Relaxed surfaces of Nb3O7 (C2/m)

Miller indices refer to the conventional cell with roughly a = 20.7 Å, b = 3.8 Å, c = 12.0 Å, beta = 120.2°. A slab's termination, or an adsorbate's site, needn't be the most stable one. Unless it was free, the lattice is the bulk crystal's, which may come from another functional.

A (001) slab (9 Nb and 21 O atoms, net moment 0.6 μB), relaxed in RPBE:
30
Lattice="3.8718 0 0 -1.9359 10.5579 0 0 0 23.7242" pbc="T T F"
O 1.936 0 7.462
O 0 2.073 7.634
O 1.936 4.399 7.561
O 0 6.158 7.559
O 1.936 8.484 7.64
Nb 0 0 7.959
Nb 0 3.881 7.994
Nb 1.936 6.674 7.994
O 0 0.003 9.754
O 0 3.924 9.79
O 1.936 6.626 9.791
Nb 0 0 11.862
O 1.936 0 11.862
O 0 2.035 11.865
Nb 0 3.854 11.862
O 1.936 4.376 11.863
O 0 6.182 11.861
Nb 1.936 6.704 11.862
O 1.936 8.523 11.859
O 0 3.932 13.933
O 1.936 6.634 13.934
O 1.936 10.555 13.97
Nb 0 3.883 15.73
Nb 1.936 6.677 15.73
Nb 0 0 15.766
O 0 2.074 16.085
O 1.936 8.485 16.09
O 1.936 4.4 16.165
O 0 6.159 16.163
O 1.936 0 16.263

A (001) slab with H added as an adsorbate (1 H, 18 Nb and 42 O atoms, net moment 1.9 μB), relaxed in RPBE with the first 38 atoms held:
61
Lattice="7.7436 0 0 -1.9359 10.5579 0 0 0 23.7242" pbc="T T F"
O 1.936 0 6.212
O 5.808 0 6.212
O 1.936 4.399 6.311
O 5.808 4.399 6.311
O 0 6.158 6.309
O 3.872 6.158 6.309
O 0 2.073 6.384
O 3.872 2.073 6.384
O 1.936 8.484 6.39
O 5.808 8.484 6.39
Nb 0 0 6.709
Nb 3.872 0 6.709
Nb 0 3.881 6.744
Nb 3.872 3.881 6.744
Nb 1.936 6.674 6.744
Nb 5.808 6.674 6.744
O 0 0.003 8.504
O 3.872 0.003 8.504
O 0 3.924 8.54
O 3.872 3.924 8.54
O 1.936 6.626 8.541
O 5.808 6.626 8.541
Nb 0 0 10.612
O 1.936 0 10.612
Nb 3.872 0 10.612
O 5.808 0 10.612
O 0 2.035 10.615
O 3.872 2.035 10.615
Nb 0 3.854 10.612
Nb 3.872 3.854 10.612
O 1.936 4.376 10.613
O 5.808 4.376 10.613
O 0 6.182 10.611
O 3.872 6.182 10.611
Nb 1.936 6.704 10.612
Nb 5.808 6.704 10.612
O 1.936 8.523 10.609
O 5.808 8.523 10.609
O 5.808 6.554 12.624
O 1.935 6.67 12.642
O 3.873 0.021 12.708
O 0.004 0.078 12.702
O 0.04 3.915 12.656
O 3.824 3.916 12.652
Nb -0.013 3.939 14.45
Nb 3.87 3.909 14.448
Nb 1.93 6.715 14.443
Nb 3.875 0.041 14.503
Nb 0.008 0.106 14.497
Nb 5.79 6.802 14.555
O 5.797 4.305 14.749
O 3.825 2.095 14.822
O 0.023 6.176 14.774
O 3.84 6.184 14.779
O 1.932 8.526 14.822
O 5.784 8.603 14.792
O 0.03 2.124 14.86
O 1.934 4.453 14.893
O 1.926 0.039 14.977
O 5.795 0.073 14.972
H 5.819 6.311 16.333

A (001) slab with H added as an adsorbate (1 H, 18 Nb and 42 O atoms, net moment 1.3 μB), relaxed in RPBE with the first 38 atoms held:
61
Lattice="7.7436 0 0 -1.9359 10.5579 0 0 0 23.7242" pbc="T T F"
O 1.936 0 6.212
O 5.808 0 6.212
O 1.936 4.399 6.311
O 5.808 4.399 6.311
O 0 6.158 6.309
O 3.872 6.158 6.309
O 0 2.073 6.384
O 3.872 2.073 6.384
O 1.936 8.484 6.39
O 5.808 8.484 6.39
Nb 0 0 6.709
Nb 3.872 0 6.709
Nb 0 3.881 6.744
Nb 3.872 3.881 6.744
Nb 1.936 6.674 6.744
Nb 5.808 6.674 6.744
O 0 0.003 8.504
O 3.872 0.003 8.504
O 0 3.924 8.54
O 3.872 3.924 8.54
O 1.936 6.626 8.541
O 5.808 6.626 8.541
Nb 0 0 10.612
O 1.936 0 10.612
Nb 3.872 0 10.612
O 5.808 0 10.612
O 0 2.035 10.615
O 3.872 2.035 10.615
Nb 0 3.854 10.612
Nb 3.872 3.854 10.612
O 1.936 4.376 10.613
O 5.808 4.376 10.613
O 0 6.182 10.611
O 3.872 6.182 10.611
Nb 1.936 6.704 10.612
Nb 5.808 6.704 10.612
O 1.936 8.523 10.609
O 5.808 8.523 10.609
O 3.891 0.02 12.719
O 3.868 3.948 12.689
O -0.009 3.99 12.696
O 1.922 6.648 12.689
O 5.807 6.569 12.674
O -1.918 10.506 12.73
Nb 3.896 0.032 14.514
Nb 3.804 3.902 14.491
Nb -0.069 4.209 14.471
Nb 5.859 6.478 14.462
Nb 1.991 6.732 14.494
Nb -1.894 10.337 14.519
O 3.904 2.087 14.835
O 5.895 8.468 14.801
O 1.963 8.558 14.809
O 1.96 4.407 14.928
O 3.841 6.222 14.934
O 5.834 0.03 15.024
O 1.948 0.068 14.998
O -0.248 2.248 15.133
O 5.682 4.437 15.063
O 0.113 6.242 15.091
H 6.568 2.067 15.377
